Relaxed structures from a DFT study of CF adsorbed on Rh(211)

They can include metastable forms and reference structures, such as a clean host or a free molecule. Learned potentials proposed many of the starting structures, and made any amorphous part.

A slab (CFRh72), relaxed in rev-vdW-DF2 with the first 36 atoms held:
74
Lattice="10.4379 0 0 -2.0876 10.227 0 0 0 25" pbc="T T F"
Rh 9.394 0.852 6
Rh 7.307 2.557 6
Rh 5.219 4.261 6
Rh 3.131 5.966 6
Rh 1.044 7.67 6
Rh -1.044 9.375 6
Rh 3.479 0 6.778
Rh 1.392 1.704 6.778
Rh -0.696 3.409 6.778
Rh 7.654 5.114 6.778
Rh 5.567 6.818 6.778
Rh 3.479 8.523 6.778
Rh 5.915 0.852 7.556
Rh 3.827 2.557 7.556
Rh 1.74 4.261 7.556
Rh -0.348 5.966 7.556
Rh 8.002 7.67 7.556
Rh 5.915 9.375 7.556
Rh 0 0 8.334
Rh 8.35 1.704 8.334
Rh 6.263 3.409 8.334
Rh 4.175 5.114 8.334
Rh 2.088 6.818 8.334
Rh 0 8.523 8.334
Rh 2.436 0.852 9.112
Rh 0.348 2.557 9.112
Rh 8.698 4.261 9.112
Rh 6.611 5.966 9.112
Rh 4.523 7.67 9.112
Rh 2.436 9.375 9.112
Rh 6.959 0 9.89
Rh 4.871 1.704 9.89
Rh 2.783 3.409 9.89
Rh 0.696 5.114 9.89
Rh -1.392 6.818 9.89
Rh 6.959 8.523 9.89
Rh 9.386 0.842 10.653
Rh 7.297 2.541 10.655
Rh 5.207 4.247 10.657
Rh 3.123 5.955 10.659
Rh 1.033 7.656 10.657
Rh -1.057 9.362 10.655
Rh 1.376 1.686 11.393
Rh 9.727 3.389 11.393
Rh 7.632 5.088 11.393
Rh 5.552 6.8 11.406
Rh 3.464 8.505 11.406
Rh 1.372 10.2 11.393
Rh 5.913 0.838 12.172
Rh 3.824 2.554 12.177
Rh 1.738 4.26 12.177
Rh -0.35 5.962 12.177
Rh 7.989 7.666 12.172
Rh 5.918 9.378 12.187
Rh 10.434 0.008 13.025
Rh 8.359 1.702 13.025
Rh 6.261 3.393 13.032
Rh 4.177 5.11 13.048
Rh 2.084 6.819 13.048
Rh -0.015 8.518 13.032
Rh 2.422 0.847 13.693
Rh 0.344 2.552 13.7
Rh 8.696 4.247 13.693
Rh 6.621 5.915 13.686
Rh 2.384 9.375 13.686
Rh 4.477 7.614 13.764
Rh 4.828 1.663 14.416
Rh 2.748 3.366 14.416
Rh 0.661 5.07 14.416
Rh 9.014 6.768 14.416
Rh 6.905 0.031 14.49
Rh 7 8.476 14.49
C 5.23 8.536 15.346
F 4.973 8.221 16.622

A slab (CFRh72), relaxed in rev-vdW-DF2 with the first 36 atoms held:
74
Lattice="10.4379 0 0 -2.0876 10.227 0 0 0 25" pbc="T T F"
Rh 9.394 0.852 6
Rh 7.307 2.557 6
Rh 5.219 4.261 6
Rh 3.131 5.966 6
Rh 1.044 7.67 6
Rh -1.044 9.375 6
Rh 3.479 0 6.778
Rh 1.392 1.704 6.778
Rh -0.696 3.409 6.778
Rh 7.654 5.114 6.778
Rh 5.567 6.818 6.778
Rh 3.479 8.523 6.778
Rh 5.915 0.852 7.556
Rh 3.827 2.557 7.556
Rh 1.74 4.261 7.556
Rh -0.348 5.966 7.556
Rh 8.002 7.67 7.556
Rh 5.915 9.375 7.556
Rh 0 0 8.334
Rh 8.35 1.704 8.334
Rh 6.263 3.409 8.334
Rh 4.175 5.114 8.334
Rh 2.088 6.818 8.334
Rh 0 8.523 8.334
Rh 2.436 0.852 9.112
Rh 0.348 2.557 9.112
Rh 8.698 4.261 9.112
Rh 6.611 5.966 9.112
Rh 4.523 7.67 9.112
Rh 2.436 9.375 9.112
Rh 6.959 0 9.89
Rh 4.871 1.704 9.89
Rh 2.783 3.409 9.89
Rh 0.696 5.114 9.89
Rh -1.392 6.818 9.89
Rh 6.959 8.523 9.89
Rh 9.383 0.839 10.649
Rh 7.297 2.541 10.652
Rh 5.208 4.245 10.656
Rh 3.116 5.947 10.655
Rh 1.03 7.656 10.656
Rh -1.057 9.362 10.653
Rh 1.366 1.673 11.403
Rh 9.716 3.377 11.403
Rh 7.635 5.088 11.393
Rh 5.545 6.789 11.4
Rh 3.455 8.496 11.4
Rh 1.371 10.203 11.393
Rh 5.913 0.846 12.176
Rh 3.829 2.551 12.178
Rh 1.739 4.26 12.173
Rh -0.354 5.966 12.178
Rh 7.997 7.667 12.176
Rh 5.9 9.357 12.15
Rh 6.274 3.386 13.032
Rh 4.179 5.113 13.037
Rh 2.087 6.821 13.037
Rh -0.025 8.529 13.032
Rh -0.003 0.028 13.118
Rh 8.378 1.707 13.117
Rh 2.451 0.846 13.703
Rh 0.389 2.607 13.706
Rh 8.689 4.275 13.703
Rh 6.595 5.93 13.688
Rh 4.505 7.648 13.694
Rh 2.404 9.352 13.688
Rh 4.844 1.643 14.413
Rh 2.779 3.383 14.416
Rh 0.671 5.104 14.416
Rh 8.992 6.779 14.413
Rh 6.925 8.494 14.433
Rh 4.851 10.188 14.433
C 8.989 0.358 14.618
F 9.398 0.859 15.823

A slab (CFRh72), relaxed in rev-vdW-DF2 with the first 36 atoms held:
74
Lattice="10.4379 0 0 -2.0876 10.227 0 0 0 25" pbc="T T F"
Rh 9.394 0.852 6
Rh 7.307 2.557 6
Rh 5.219 4.261 6
Rh 3.131 5.966 6
Rh 1.044 7.67 6
Rh -1.044 9.375 6
Rh 3.479 0 6.778
Rh 1.392 1.704 6.778
Rh -0.696 3.409 6.778
Rh 7.654 5.114 6.778
Rh 5.567 6.818 6.778
Rh 3.479 8.523 6.778
Rh 5.915 0.852 7.556
Rh 3.827 2.557 7.556
Rh 1.74 4.261 7.556
Rh -0.348 5.966 7.556
Rh 8.002 7.67 7.556
Rh 5.915 9.375 7.556
Rh 0 0 8.334
Rh 8.35 1.704 8.334
Rh 6.263 3.409 8.334
Rh 4.175 5.114 8.334
Rh 2.088 6.818 8.334
Rh 0 8.523 8.334
Rh 2.436 0.852 9.112
Rh 0.348 2.557 9.112
Rh 8.698 4.261 9.112
Rh 6.611 5.966 9.112
Rh 4.523 7.67 9.112
Rh 2.436 9.375 9.112
Rh 6.959 0 9.89
Rh 4.871 1.704 9.89
Rh 2.783 3.409 9.89
Rh 0.696 5.114 9.89
Rh -1.392 6.818 9.89
Rh 6.959 8.523 9.89
Rh 9.389 0.845 10.649
Rh -1.05 9.369 10.649
Rh 7.296 2.542 10.653
Rh 5.21 4.25 10.66
Rh 3.122 5.955 10.66
Rh 1.031 7.657 10.653
Rh 1.375 1.684 11.39
Rh 9.719 3.386 11.396
Rh 7.625 5.091 11.401
Rh 5.553 6.801 11.396
Rh 3.463 8.489 11.401
Rh 1.374 10.2 11.396
Rh 5.912 0.846 12.173
Rh 3.824 2.557 12.184
Rh 1.74 4.258 12.184
Rh -0.354 5.961 12.173
Rh 7.995 7.677 12.173
Rh 5.923 9.369 12.173
Rh 0 0 13.039
Rh 8.353 1.698 13.041
Rh 6.278 3.374 13.019
Rh 2.05 6.826 13.019
Rh -0.007 8.524 13.041
Rh 4.15 5.083 13.105
Rh 2.421 0.834 13.691
Rh 0.333 2.539 13.691
Rh 8.69 4.249 13.701
Rh 2.425 9.364 13.701
Rh 6.651 5.949 13.794
Rh 4.498 7.706 13.794
Rh 4.828 1.657 14.415
Rh 2.714 3.323 14.439
Rh 0.658 5.062 14.415
Rh 9.034 6.781 14.416
Rh 6.977 8.545 14.428
Rh 4.837 10.207 14.416
C 4.894 5.994 14.693
F 4.662 5.71 15.976

A slab (CFRh72), relaxed in rev-vdW-DF2 with the first 36 atoms held:
74
Lattice="10.4379 0 0 -2.0876 10.227 0 0 0 25" pbc="T T F"
Rh 9.394 0.852 6
Rh 7.307 2.557 6
Rh 5.219 4.261 6
Rh 3.131 5.966 6
Rh 1.044 7.67 6
Rh -1.044 9.375 6
Rh 3.479 0 6.778
Rh 1.392 1.704 6.778
Rh -0.696 3.409 6.778
Rh 7.654 5.114 6.778
Rh 5.567 6.818 6.778
Rh 3.479 8.523 6.778
Rh 5.915 0.852 7.556
Rh 3.827 2.557 7.556
Rh 1.74 4.261 7.556
Rh -0.348 5.966 7.556
Rh 8.002 7.67 7.556
Rh 5.915 9.375 7.556
Rh 0 0 8.334
Rh 8.35 1.704 8.334
Rh 6.263 3.409 8.334
Rh 4.175 5.114 8.334
Rh 2.088 6.818 8.334
Rh 0 8.523 8.334
Rh 2.436 0.852 9.112
Rh 0.348 2.557 9.112
Rh 8.698 4.261 9.112
Rh 6.611 5.966 9.112
Rh 4.523 7.67 9.112
Rh 2.436 9.375 9.112
Rh 6.959 0 9.89
Rh 4.871 1.704 9.89
Rh 2.783 3.409 9.89
Rh 0.696 5.114 9.89
Rh -1.392 6.818 9.89
Rh 6.959 8.523 9.89
Rh -1.042 9.376 10.634
Rh 9.382 0.839 10.653
Rh 7.296 2.542 10.653
Rh 5.208 4.248 10.668
Rh 3.119 5.952 10.652
Rh 1.033 7.656 10.653
Rh 1.371 1.682 11.392
Rh 9.717 3.385 11.39
Rh 7.632 5.095 11.399
Rh 5.553 6.792 11.399
Rh 3.461 8.493 11.39
Rh 1.374 10.203 11.392
Rh 5.909 0.862 12.178
Rh 3.811 2.537 12.187
Rh 1.751 4.258 12.178
Rh -0.35 5.963 12.174
Rh 8.016 7.687 12.155
Rh 5.912 9.372 12.174
Rh 8.343 1.712 13.034
Rh 2.096 6.812 13.034
Rh -0.006 8.512 13.028
Rh 8.341 10.219 13.028
Rh 6.257 3.376 13.169
Rh 4.144 5.101 13.169
Rh 2.398 0.807 13.686
Rh 0.325 2.536 13.685
Rh 8.735 4.246 13.704
Rh 4.501 7.703 13.704
Rh 2.42 9.348 13.685
Rh 6.629 5.988 13.78
Rh 4.782 1.58 14.435
Rh 2.679 3.297 14.435
Rh 0.671 5.066 14.411
Rh 9.025 6.779 14.408
Rh 6.924 8.493 14.408
Rh 4.829 10.193 14.411
C 5.493 4.597 14.545
F 5.316 4.377 15.855
